Relaxed structures from a DFT study of an adlayer of HCOO on Ir(211)

They can include metastable forms and reference structures, such as a clean host or a free molecule. Learned potentials proposed many of the starting structures, and made any amorphous part.

A slab (C10H10Ir72O20), relaxed in rev-vdW-DF2 with the first 36 atoms held:
112
Lattice="10.5678 0 0 -2.1136 10.3543 0 0 0 25" pbc="T T F"
Ir 9.511 0.863 6
Ir 7.397 2.589 6
Ir 5.284 4.314 6
Ir 3.17 6.04 6
Ir 1.057 7.766 6
Ir -1.057 9.492 6
Ir 3.523 0 6.788
Ir 1.409 1.726 6.788
Ir -0.705 3.451 6.788
Ir 7.75 5.177 6.788
Ir 5.636 6.903 6.788
Ir 3.523 8.629 6.788
Ir 5.988 0.863 7.575
Ir 3.875 2.589 7.575
Ir 1.761 4.314 7.575
Ir -0.352 6.04 7.575
Ir 8.102 7.766 7.575
Ir 5.988 9.492 7.575
Ir 0 0 8.363
Ir 8.454 1.726 8.363
Ir 6.341 3.451 8.363
Ir 4.227 5.177 8.363
Ir 2.114 6.903 8.363
Ir 0 8.629 8.363
Ir 2.466 0.863 9.151
Ir 0.352 2.589 9.151
Ir 8.806 4.314 9.151
Ir 6.693 6.04 9.151
Ir 4.579 7.766 9.151
Ir 2.466 9.492 9.151
Ir 7.045 0 9.938
Ir 4.932 1.726 9.938
Ir 2.818 3.451 9.938
Ir 0.705 5.177 9.938
Ir -1.409 6.903 9.938
Ir 7.045 8.629 9.938
Ir 9.495 0.837 10.712
Ir 7.384 2.572 10.681
Ir 5.264 4.298 10.702
Ir 3.157 6.012 10.719
Ir 1.044 7.75 10.681
Ir -1.075 9.478 10.698
Ir 1.388 1.726 11.478
Ir 9.839 3.438 11.49
Ir 7.732 5.158 11.476
Ir 5.611 6.898 11.477
Ir 3.498 8.615 11.49
Ir 1.392 10.338 11.478
Ir 6 0.846 12.305
Ir 3.878 2.574 12.314
Ir 1.77 4.312 12.313
Ir -0.345 6.029 12.301
Ir 8.102 7.758 12.315
Ir 6.002 9.483 12.323
Ir 0.041 0.049 13.017
Ir 8.432 1.719 13.043
Ir 6.34 3.417 13.025
Ir 4.259 5.213 13.045
Ir 2.091 6.897 13.041
Ir -0.001 8.6 13.025
Ir 2.476 0.877 13.786
Ir 0.337 2.65 13.798
Ir 8.775 4.312 13.783
Ir 6.705 6.051 13.767
Ir 4.561 7.825 13.796
Ir 2.434 9.492 13.784
Ir 4.937 1.706 14.606
Ir 2.745 3.336 14.65
Ir 0.732 5.164 14.624
Ir -1.404 6.888 14.602
Ir 4.963 10.329 14.64
Ir 6.963 8.489 14.652
O 4.095 4.891 15.14
O 8.296 10.106 15.092
O 1.884 0.348 15.749
O 6.138 5.559 15.704
O -0.131 2.233 15.797
O 8.301 4.015 15.801
O 4.087 7.39 15.771
O 1.971 9.187 15.798
C 5.013 5.119 16.015
C -1.372 10.264 15.991
O 7.757 1.282 16.143
O 5.996 2.729 16.095
O 1.446 6.463 16.093
O -0.334 7.885 16.109
O 4.412 0.952 16.506
O 0.268 4.336 16.538
O 8.607 6.143 16.488
C 7.035 2.206 16.605
O 2.518 2.799 16.62
C 0.721 7.365 16.59
O 4.535 9.461 16.556
C -0.018 3.117 16.689
C 8.27 4.948 16.657
C 4.184 8.253 16.687
O 7.154 8.496 16.715
C 1.974 10.108 16.667
H -1.657 9.988 17.014
H 4.75 4.946 17.065
H 7.318 2.585 17.603
H 1.023 7.72 17.591
H -0.224 2.783 17.724
H 7.937 4.683 17.677
H 3.914 7.911 17.699
H 1.687 9.817 17.694
C 2.748 3.378 17.773
C 6.913 7.857 17.826
O 3.094 4.519 18.03
O 6.079 6.998 18.078
H 2.553 2.641 18.592
H 7.594 8.234 18.631

A slab (C10H10Ir72O20), relaxed in rev-vdW-DF2 with the first 36 atoms held:
112
Lattice="10.5678 0 0 -2.1136 10.3543 0 0 0 25" pbc="T T F"
Ir 9.511 0.863 6
Ir 7.397 2.589 6
Ir 5.284 4.314 6
Ir 3.17 6.04 6
Ir 1.057 7.766 6
Ir -1.057 9.492 6
Ir 3.523 0 6.788
Ir 1.409 1.726 6.788
Ir -0.705 3.451 6.788
Ir 7.75 5.177 6.788
Ir 5.636 6.903 6.788
Ir 3.523 8.629 6.788
Ir 5.988 0.863 7.575
Ir 3.875 2.589 7.575
Ir 1.761 4.314 7.575
Ir -0.352 6.04 7.575
Ir 8.102 7.766 7.575
Ir 5.988 9.492 7.575
Ir 0 0 8.363
Ir 8.454 1.726 8.363
Ir 6.341 3.451 8.363
Ir 4.227 5.177 8.363
Ir 2.114 6.903 8.363
Ir 0 8.629 8.363
Ir 2.466 0.863 9.151
Ir 0.352 2.589 9.151
Ir 8.806 4.314 9.151
Ir 6.693 6.04 9.151
Ir 4.579 7.766 9.151
Ir 2.466 9.492 9.151
Ir 7.045 0 9.938
Ir 4.932 1.726 9.938
Ir 2.818 3.451 9.938
Ir 0.705 5.177 9.938
Ir -1.409 6.903 9.938
Ir 7.045 8.629 9.938
Ir 9.494 0.84 10.711
Ir 7.384 2.574 10.683
Ir 5.265 4.297 10.7
Ir 3.154 6.015 10.718
Ir 1.047 7.75 10.685
Ir -1.074 9.48 10.702
Ir 1.388 1.725 11.481
Ir 9.837 3.441 11.499
Ir 7.732 5.157 11.483
Ir 5.612 6.904 11.475
Ir 3.501 8.618 11.487
Ir 1.392 10.336 11.478
Ir 5.997 0.843 12.312
Ir 3.872 2.571 12.325
Ir 1.781 4.306 12.324
Ir -0.332 6.018 12.302
Ir 8.092 7.763 12.299
Ir 6.001 9.49 12.322
Ir 0.035 0.051 13.021
Ir 8.432 1.727 13.048
Ir 6.332 3.41 13.025
Ir 4.273 5.224 13.025
Ir 2.089 6.898 13.044
Ir -0.006 8.594 13.049
Ir 2.467 0.864 13.782
Ir 0.334 2.656 13.808
Ir 8.784 4.316 13.802
Ir 6.694 6.05 13.771
Ir 4.567 7.833 13.796
Ir 2.423 9.47 13.787
Ir -1.399 6.892 14.511
Ir 4.918 1.669 14.617
Ir 0.747 5.203 14.648
Ir 6.987 8.487 14.645
Ir 4.959 10.338 14.636
Ir 2.74 3.3 14.665
O 4.104 4.899 15.086
O 8.242 10.155 15.1
O 1.87 0.282 15.715
O 6.128 5.56 15.72
O -0.153 2.259 15.791
O 4.177 7.426 15.782
O 1.889 9.087 15.77
O 8.325 4.163 15.854
C 4.988 5.125 15.991
O 1.825 6.235 16.021
C -1.396 10.248 15.983
O 7.776 1.33 16.104
O 5.966 2.71 16.101
O 4.373 0.852 16.483
O 8.775 6.307 16.452
O 4.53 9.522 16.534
C 7.036 2.228 16.588
O 0.291 4.341 16.556
C 1.912 10.005 16.646
C -0.063 3.136 16.695
O 2.945 3.28 16.703
C 8.379 5.127 16.677
C 4.235 8.3 16.691
O 7.136 8.5 16.707
H 0.21 7.118 16.947
H 4.705 4.928 17.03
H -1.654 9.97 17.012
C 1.276 6.839 17.059
H 7.337 2.631 17.57
H -0.344 2.814 17.71
H 8.065 4.92 17.715
H 3.973 7.959 17.703
H 1.621 9.705 17.669
C 2.658 2.635 17.806
C 6.93 7.863 17.833
O 1.78 1.812 18.021
O 6.181 6.931 18.084
O 1.915 7.101 18.069
H 3.339 2.974 18.622
H 7.553 8.325 18.639

A slab (C10H10Ir72O20), relaxed in rev-vdW-DF2 with the first 36 atoms held:
112
Lattice="10.5678 0 0 -2.1136 10.3543 0 0 0 25" pbc="T T F"
Ir 9.511 0.863 6
Ir 7.397 2.589 6
Ir 5.284 4.314 6
Ir 3.17 6.04 6
Ir 1.057 7.766 6
Ir -1.057 9.492 6
Ir 3.523 0 6.788
Ir 1.409 1.726 6.788
Ir -0.705 3.451 6.788
Ir 7.75 5.177 6.788
Ir 5.636 6.903 6.788
Ir 3.523 8.629 6.788
Ir 5.988 0.863 7.575
Ir 3.875 2.589 7.575
Ir 1.761 4.314 7.575
Ir -0.352 6.04 7.575
Ir 8.102 7.766 7.575
Ir 5.988 9.492 7.575
Ir 0 0 8.363
Ir 8.454 1.726 8.363
Ir 6.341 3.451 8.363
Ir 4.227 5.177 8.363
Ir 2.114 6.903 8.363
Ir 0 8.629 8.363
Ir 2.466 0.863 9.151
Ir 0.352 2.589 9.151
Ir 8.806 4.314 9.151
Ir 6.693 6.04 9.151
Ir 4.579 7.766 9.151
Ir 2.466 9.492 9.151
Ir 7.045 0 9.938
Ir 4.932 1.726 9.938
Ir 2.818 3.451 9.938
Ir 0.705 5.177 9.938
Ir -1.409 6.903 9.938
Ir 7.045 8.629 9.938
Ir 9.497 0.843 10.697
Ir 7.385 2.571 10.694
Ir 5.271 4.295 10.695
Ir 3.165 6.025 10.678
Ir 1.04 7.757 10.7
Ir -1.066 9.463 10.728
Ir 1.389 1.709 11.489
Ir 9.846 3.422 11.489
Ir 7.729 5.154 11.472
Ir 5.634 6.878 11.5
Ir 3.516 8.604 11.49
Ir 1.399 10.343 11.494
Ir 5.979 0.859 12.331
Ir 3.87 2.609 12.305
Ir 1.75 4.323 12.276
Ir -0.363 6.03 12.286
Ir 8.08 7.77 12.319
Ir 5.973 9.501 12.322
Ir 8.439 1.711 13.043
Ir 6.33 3.423 13.043
Ir 4.218 5.174 13.029
Ir 2.126 6.89 13.018
Ir 10.558 0.003 13.058
Ir 0.023 8.667 13.07
Ir 2.458 0.89 13.801
Ir 0.364 2.613 13.791
Ir 8.812 4.312 13.782
Ir 6.731 6.013 13.802
Ir 4.583 7.732 13.791
Ir 2.511 9.492 13.799
Ir 0.731 5.225 14.516
Ir 4.897 1.737 14.634
Ir 2.785 3.505 14.6
Ir 9.109 6.844 14.603
Ir 7.014 8.61 14.619
Ir 7.007 0.039 14.658
O -0.064 8.309 15.218
O 2.056 8.771 15.721
O 2.089 0.449 15.832
O 0.024 2.358 15.83
O 8.38 3.928 15.767
O 6.628 5.386 15.795
O 4.276 7.18 15.751
O 8.256 1.069 16.002
O 3.914 4.511 16.035
C 0.937 8.316 16.036
O 7.83 9.897 16.066
O 5.578 2.969 16.191
C 7.498 4.628 16.343
O 1.231 5.836 16.33
C 9.258 0.505 16.524
O 4.16 1.047 16.507
O 6.29 7.955 16.464
O 4.307 9.772 16.492
O 2.042 3.059 16.556
C 4.876 3.943 16.611
O 8.924 6.444 16.592
C 5.129 7.469 16.64
C 2.995 0.626 16.701
C 0.878 2.609 16.723
H 0.778 8.002 17.078
H 7.429 4.52 17.437
H 9.561 0.876 17.518
C 0.737 5.586 17.545
H 8.775 8.322 17.451
C 6.322 0.071 17.649
H 6.486 1.163 17.605
H 5.145 4.344 17.604
H 0.023 4.738 17.601
C 8.623 7.239 17.627
H 2.737 0.371 17.747
H 4.846 7.248 17.683
H 0.574 2.409 17.768
O 1.045 6.261 18.504
O 8.245 6.769 18.679
O 3.957 9.819 18.674

A slab (C12H12Ir72O24), relaxed in rev-vdW-DF2 with the first 36 atoms held:
120
Lattice="10.5678 0 0 -2.1136 10.3543 0 0 0 25" pbc="T T F"
Ir 9.511 0.863 6
Ir 7.397 2.589 6
Ir 5.284 4.314 6
Ir 3.17 6.04 6
Ir 1.057 7.766 6
Ir -1.057 9.492 6
Ir 3.523 0 6.788
Ir 1.409 1.726 6.788
Ir -0.705 3.451 6.788
Ir 7.75 5.177 6.788
Ir 5.636 6.903 6.788
Ir 3.523 8.629 6.788
Ir 5.988 0.863 7.575
Ir 3.875 2.589 7.575
Ir 1.761 4.314 7.575
Ir -0.352 6.04 7.575
Ir 8.102 7.766 7.575
Ir 5.988 9.492 7.575
Ir 0 0 8.363
Ir 8.454 1.726 8.363
Ir 6.341 3.451 8.363
Ir 4.227 5.177 8.363
Ir 2.114 6.903 8.363
Ir 0 8.629 8.363
Ir 2.466 0.863 9.151
Ir 0.352 2.589 9.151
Ir 8.806 4.314 9.151
Ir 6.693 6.04 9.151
Ir 4.579 7.766 9.151
Ir 2.466 9.492 9.151
Ir 7.045 0 9.938
Ir 4.932 1.726 9.938
Ir 2.818 3.451 9.938
Ir 0.705 5.177 9.938
Ir -1.409 6.903 9.938
Ir 7.045 8.629 9.938
Ir 9.506 0.845 10.688
Ir 7.374 2.582 10.702
Ir 5.263 4.295 10.727
Ir 3.165 6.021 10.703
Ir 1.034 7.749 10.707
Ir -1.078 9.468 10.721
Ir 1.414 1.708 11.476
Ir 9.848 3.429 11.477
Ir 7.746 5.154 11.487
Ir 5.637 6.877 11.481
Ir 3.507 8.604 11.486
Ir 1.407 10.334 11.476
Ir 5.981 0.853 12.282
Ir 3.863 2.583 12.301
Ir 1.736 4.316 12.312
Ir -0.373 6.049 12.327
Ir 8.088 7.773 12.34
Ir 5.976 9.475 12.306
Ir 0.022 0.049 13.024
Ir 8.432 1.704 13.006
Ir 2.078 6.881 13.024
Ir 0.051 8.671 13.034
Ir 6.372 3.474 13.059
Ir 4.221 5.205 13.075
Ir 2.52 0.87 13.797
Ir 0.356 2.583 13.772
Ir 8.867 4.301 13.793
Ir 6.726 6.042 13.79
Ir 4.568 7.756 13.783
Ir 2.532 9.477 13.818
Ir 7.048 0.034 14.571
Ir 4.876 1.655 14.624
Ir 2.723 3.358 14.626
Ir 0.678 5.202 14.638
Ir 9.037 6.794 14.673
Ir 6.88 8.488 14.687
O -0.21 8.432 15.115
O 8.152 10.137 15.117
O 6.155 3.266 15.166
O 3.985 4.973 15.187
O -0.036 1.907 15.701
O 8.617 3.665 15.738
O 4.227 7.126 15.724
O 2.21 0.198 15.764
O 6.525 5.39 15.751
O 2.207 8.921 15.778
C 10.25 0.733 16
O 1.776 6.17 16.046
C -0.113 9.347 16.017
O 7.841 1.02 16.122
C 6.36 4.189 16.055
C 3.947 5.95 16.052
H 4.111 9.509 16.193
O 2.271 2.728 16.436
O 0.009 4.485 16.477
O 4.645 1.157 16.569
C 9.498 3.836 16.639
O 8.878 6.984 16.711
O 6.583 8.708 16.705
C 3.107 9.156 16.683
H 10.084 0.47 17.052
H 6.349 3.912 17.113
H 3.878 5.696 17.117
H -0.285 9.045 17.06
C 1.342 6.503 17.28
H 0.339 6.952 17.298
C 7.617 0.9 17.438
H 9.352 3.315 17.594
H 6.776 0.257 17.74
C 4.602 1.852 17.69
C 1.979 3.185 17.664
O 4.674 3.061 17.831
C 8.527 6.394 17.841
C 6.126 8.085 17.791
H 2.283 4.217 17.901
O 5.781 6.936 17.943
O 3.027 9.016 17.879
O 8.231 5.235 18.049
O 8.319 1.482 18.242
O 2.034 6.345 18.26
H 4.472 1.159 18.55
O 1.442 2.437 18.455
H 6.131 8.812 18.637
H 8.576 7.132 18.675

A slab (C12H12Ir72O24), relaxed in rev-vdW-DF2 with the first 36 atoms held:
120
Lattice="10.5678 0 0 -2.1136 10.3543 0 0 0 25" pbc="T T F"
Ir 9.511 0.863 6
Ir 7.397 2.589 6
Ir 5.284 4.314 6
Ir 3.17 6.04 6
Ir 1.057 7.766 6
Ir -1.057 9.492 6
Ir 3.523 0 6.788
Ir 1.409 1.726 6.788
Ir -0.705 3.451 6.788
Ir 7.75 5.177 6.788
Ir 5.636 6.903 6.788
Ir 3.523 8.629 6.788
Ir 5.988 0.863 7.575
Ir 3.875 2.589 7.575
Ir 1.761 4.314 7.575
Ir -0.352 6.04 7.575
Ir 8.102 7.766 7.575
Ir 5.988 9.492 7.575
Ir 0 0 8.363
Ir 8.454 1.726 8.363
Ir 6.341 3.451 8.363
Ir 4.227 5.177 8.363
Ir 2.114 6.903 8.363
Ir 0 8.629 8.363
Ir 2.466 0.863 9.151
Ir 0.352 2.589 9.151
Ir 8.806 4.314 9.151
Ir 6.693 6.04 9.151
Ir 4.579 7.766 9.151
Ir 2.466 9.492 9.151
Ir 7.045 0 9.938
Ir 4.932 1.726 9.938
Ir 2.818 3.451 9.938
Ir 0.705 5.177 9.938
Ir -1.409 6.903 9.938
Ir 7.045 8.629 9.938
Ir 9.507 0.846 10.689
Ir 7.374 2.581 10.702
Ir 5.264 4.291 10.719
Ir 3.161 6.023 10.693
Ir 1.033 7.75 10.707
Ir -1.079 9.471 10.725
Ir 1.411 1.706 11.481
Ir 9.846 3.425 11.48
Ir 7.748 5.155 11.485
Ir 5.64 6.883 11.473
Ir 3.506 8.608 11.487
Ir 1.405 10.334 11.482
Ir 5.976 0.855 12.293
Ir 3.857 2.591 12.327
Ir 1.75 4.309 12.326
Ir -0.365 6.038 12.325
Ir 8.099 7.762 12.325
Ir 5.973 9.48 12.297
Ir 0.009 0.04 13.047
Ir 8.426 1.703 13.01
Ir 6.373 3.477 13.05
Ir 4.241 5.233 13.018
Ir 2.081 6.877 13.018
Ir 0.049 8.665 13.039
Ir 2.518 0.86 13.8
Ir 0.351 2.589 13.771
Ir 8.858 4.301 13.795
Ir 6.729 6.051 13.788
Ir 4.579 7.763 13.782
Ir 2.534 9.471 13.823
Ir 7.059 0.033 14.579
Ir 4.865 1.634 14.649
Ir 0.67 5.185 14.648
Ir 2.688 3.293 14.67
Ir 9.042 6.791 14.669
Ir 6.923 8.517 14.657
O 6.12 3.273 15.142
O 3.949 4.955 15.08
O -0.229 8.434 15.116
O 8.137 10.179 15.156
O -0.028 1.958 15.698
O 6.449 5.4 15.745
O 4.205 7.081 15.702
O 2.208 0.196 15.754
O 8.572 3.693 15.751
O 2.201 8.892 15.76
C 10.255 0.791 16.026
C 6.249 4.202 16.038
C 3.904 5.899 15.983
O 1.763 6.172 16.035
C -0.15 9.354 16.019
O 7.856 0.948 16.174
H 4.106 9.449 16.226
O -0.024 4.479 16.502
O 4.612 1.102 16.59
O 6.331 8.174 16.572
O 2.528 3.414 16.653
C 9.449 3.862 16.651
O 9.02 6.84 16.703
C 3.102 9.081 16.68
H 3.79 5.592 17.031
H 10.139 0.527 17.083
H 6.111 3.902 17.086
H -0.377 9.071 17.057
C 1.407 6.385 17.326
H 0.445 6.906 17.433
C 7.591 0.897 17.492
H 9.233 3.415 17.633
C 6.823 8.528 17.737
H 6.835 0.156 17.809
C 4.648 1.661 17.788
C 2.016 2.874 17.76
O 1.586 1.756 17.942
C 8.6 6.332 17.851
O 2.993 8.883 17.867
O 7.858 9.133 17.98
O 4.896 2.813 18.092
O 7.879 5.377 18.061
O 8.185 1.609 18.272
O 2.126 6.082 18.25
H 4.4 0.889 18.549
H 6.145 8.171 18.545
H 2.082 3.635 18.568
H 9.03 6.928 18.687

A slab (C12H12Ir72O24), relaxed in rev-vdW-DF2 with the first 36 atoms held:
120
Lattice="10.5678 0 0 -2.1136 10.3543 0 0 0 25" pbc="T T F"
Ir 9.511 0.863 6
Ir 7.397 2.589 6
Ir 5.284 4.314 6
Ir 3.17 6.04 6
Ir 1.057 7.766 6
Ir -1.057 9.492 6
Ir 3.523 0 6.788
Ir 1.409 1.726 6.788
Ir -0.705 3.451 6.788
Ir 7.75 5.177 6.788
Ir 5.636 6.903 6.788
Ir 3.523 8.629 6.788
Ir 5.988 0.863 7.575
Ir 3.875 2.589 7.575
Ir 1.761 4.314 7.575
Ir -0.352 6.04 7.575
Ir 8.102 7.766 7.575
Ir 5.988 9.492 7.575
Ir 0 0 8.363
Ir 8.454 1.726 8.363
Ir 6.341 3.451 8.363
Ir 4.227 5.177 8.363
Ir 2.114 6.903 8.363
Ir 0 8.629 8.363
Ir 2.466 0.863 9.151
Ir 0.352 2.589 9.151
Ir 8.806 4.314 9.151
Ir 6.693 6.04 9.151
Ir 4.579 7.766 9.151
Ir 2.466 9.492 9.151
Ir 7.045 0 9.938
Ir 4.932 1.726 9.938
Ir 2.818 3.451 9.938
Ir 0.705 5.177 9.938
Ir -1.409 6.903 9.938
Ir 7.045 8.629 9.938
Ir 9.505 0.845 10.688
Ir 7.375 2.582 10.702
Ir 5.263 4.295 10.727
Ir 3.164 6.022 10.702
Ir 1.034 7.749 10.707
Ir -1.079 9.468 10.721
Ir 1.414 1.71 11.478
Ir 9.847 3.429 11.478
Ir 7.748 5.155 11.487
Ir 5.636 6.877 11.481
Ir 3.508 8.604 11.489
Ir 1.408 10.335 11.476
Ir 5.982 0.851 12.284
Ir 3.865 2.583 12.303
Ir 1.737 4.315 12.314
Ir -0.37 6.048 12.327
Ir 8.092 7.769 12.336
Ir 5.976 9.475 12.306
Ir 0.022 0.052 13.024
Ir 8.432 1.706 13.007
Ir 2.08 6.881 13.025
Ir 0.052 8.672 13.031
Ir 6.373 3.476 13.053
Ir 4.223 5.208 13.07
Ir 2.52 0.87 13.796
Ir 0.351 2.585 13.776
Ir 8.868 4.306 13.795
Ir 6.725 6.043 13.794
Ir 4.571 7.758 13.796
Ir 2.535 9.476 13.82
Ir 7.051 0.031 14.573
Ir 4.875 1.651 14.626
Ir 2.717 3.349 14.627
Ir 0.68 5.204 14.645
Ir 9.04 6.795 14.677
Ir 6.895 8.498 14.661
O -0.22 8.441 15.105
O 8.158 10.152 15.119
O 6.163 3.259 15.156
O 3.972 4.963 15.173
O -0.063 1.921 15.712
O 8.608 3.692 15.748
O 2.212 0.203 15.762
O 6.494 5.38 15.771
O 4.247 7.104 15.757
O 2.19 8.919 15.762
C 10.239 0.742 16.007
C -0.11 9.351 16.013
O 7.793 0.993 16.147
C 6.372 4.165 16.057
C 3.928 5.926 16.052
O 1.799 6.162 16.053
H 4.079 9.488 16.262
O 2.254 2.712 16.432
O -0.003 4.506 16.494
O 4.675 1.171 16.58
O 6.646 8.669 16.648
C 9.482 3.87 16.654
O 8.962 6.975 16.727
C 3.063 9.149 16.706
H 10.071 0.466 17.056
H 6.405 3.863 17.106
H 3.841 5.64 17.11
H -0.281 9.046 17.055
C 1.391 6.487 17.3
H 0.415 6.99 17.335
H 5.989 6.864 17.428
C 7.583 0.88 17.479
H 9.295 3.396 17.628
C 4.626 1.891 17.685
C 1.947 3.134 17.669
C 6.214 7.914 17.667
H 6.933 0.059 17.819
O 4.648 3.106 17.79
H 2.245 4.16 17.939
C 8.593 6.421 17.87
O 2.905 8.998 17.891
O 8.081 5.336 18.068
O 8.12 1.657 18.238
O 2.08 6.267 18.271
O 1.401 2.364 18.432
H 4.544 1.217 18.565
H 8.826 7.113 18.712
O 6.135 8.393 18.778

A slab (C12H12Ir72O24), relaxed in rev-vdW-DF2 with the first 36 atoms held:
120
Lattice="10.5678 0 0 -2.1136 10.3543 0 0 0 25" pbc="T T F"
Ir 9.511 0.863 6
Ir 7.397 2.589 6
Ir 5.284 4.314 6
Ir 3.17 6.04 6
Ir 1.057 7.766 6
Ir -1.057 9.492 6
Ir 3.523 0 6.788
Ir 1.409 1.726 6.788
Ir -0.705 3.451 6.788
Ir 7.75 5.177 6.788
Ir 5.636 6.903 6.788
Ir 3.523 8.629 6.788
Ir 5.988 0.863 7.575
Ir 3.875 2.589 7.575
Ir 1.761 4.314 7.575
Ir -0.352 6.04 7.575
Ir 8.102 7.766 7.575
Ir 5.988 9.492 7.575
Ir 0 0 8.363
Ir 8.454 1.726 8.363
Ir 6.341 3.451 8.363
Ir 4.227 5.177 8.363
Ir 2.114 6.903 8.363
Ir 0 8.629 8.363
Ir 2.466 0.863 9.151
Ir 0.352 2.589 9.151
Ir 8.806 4.314 9.151
Ir 6.693 6.04 9.151
Ir 4.579 7.766 9.151
Ir 2.466 9.492 9.151
Ir 7.045 0 9.938
Ir 4.932 1.726 9.938
Ir 2.818 3.451 9.938
Ir 0.705 5.177 9.938
Ir -1.409 6.903 9.938
Ir 7.045 8.629 9.938
Ir 9.506 0.846 10.686
Ir 7.375 2.583 10.699
Ir 5.262 4.292 10.72
Ir 3.161 6.023 10.692
Ir 1.032 7.75 10.708
Ir -1.079 9.472 10.721
Ir 1.413 1.707 11.479
Ir 9.844 3.425 11.481
Ir 7.747 5.155 11.486
Ir 5.639 6.885 11.477
Ir 3.506 8.608 11.489
Ir 1.407 10.335 11.483
Ir 5.978 0.852 12.296
Ir 3.86 2.588 12.329
Ir 1.752 4.308 12.327
Ir -0.365 6.036 12.327
Ir 8.101 7.763 12.328
Ir 5.974 9.48 12.303
Ir 0.008 0.043 13.036
Ir 8.428 1.705 13.008
Ir 6.374 3.475 13.047
Ir 4.239 5.235 13.019
Ir 2.078 6.874 13.016
Ir 0.047 8.667 13.029
Ir 2.513 0.861 13.804
Ir 0.353 2.589 13.769
Ir 8.857 4.297 13.8
Ir 6.728 6.046 13.789
Ir 4.574 7.769 13.791
Ir 2.537 9.471 13.821
Ir 7.062 0.032 14.58
Ir 4.866 1.619 14.656
Ir 2.689 3.293 14.674
Ir 0.679 5.184 14.654
Ir 9.04 6.776 14.674
Ir 6.911 8.505 14.663
O 6.105 3.275 15.135
O 3.938 4.97 15.079
O -0.278 8.438 15.087
O 8.13 10.166 15.133
O -0.044 1.942 15.688
O 6.437 5.4 15.744
O 4.186 7.098 15.709
O 2.12 8.865 15.689
O 2.19 0.185 15.758
O 8.573 3.681 15.767
C 10.272 0.768 16.009
C 6.201 4.207 16.031
C 3.89 5.913 15.985
C -0.132 9.332 16.011
O 1.753 6.162 16.065
O 7.762 0.969 16.207
O -0.004 4.448 16.498
O 4.555 1.086 16.584
C 9.464 3.849 16.65
O 6.365 8.104 16.57
H 3.924 9.377 16.557
O 2.623 3.376 16.672
O 9.037 6.824 16.712
C 2.879 9.024 16.76
H 3.782 5.601 17.032
H 10.166 0.476 17.06
H 6.009 3.896 17.07
H -0.305 9.022 17.05
C 1.415 6.297 17.376
C 7.596 0.903 17.533
H 0.462 6.821 17.527
H 9.272 3.437 17.651
C 6.841 8.484 17.733
C 4.698 1.577 17.801
C 2.088 2.862 17.779
O 1.456 1.838 17.934
C 8.611 6.312 17.853
O 2.471 8.771 17.872
H 8.056 1.792 18.016
O 7.846 9.142 17.967
O 5.119 2.668 18.147
O 7.916 5.333 18.056
O 7.052 0.033 18.171
O 2.14 5.926 18.27
H 4.362 0.815 18.535
H 6.194 8.085 18.543
H 2.343 3.542 18.619
H 9.006 6.924 18.695
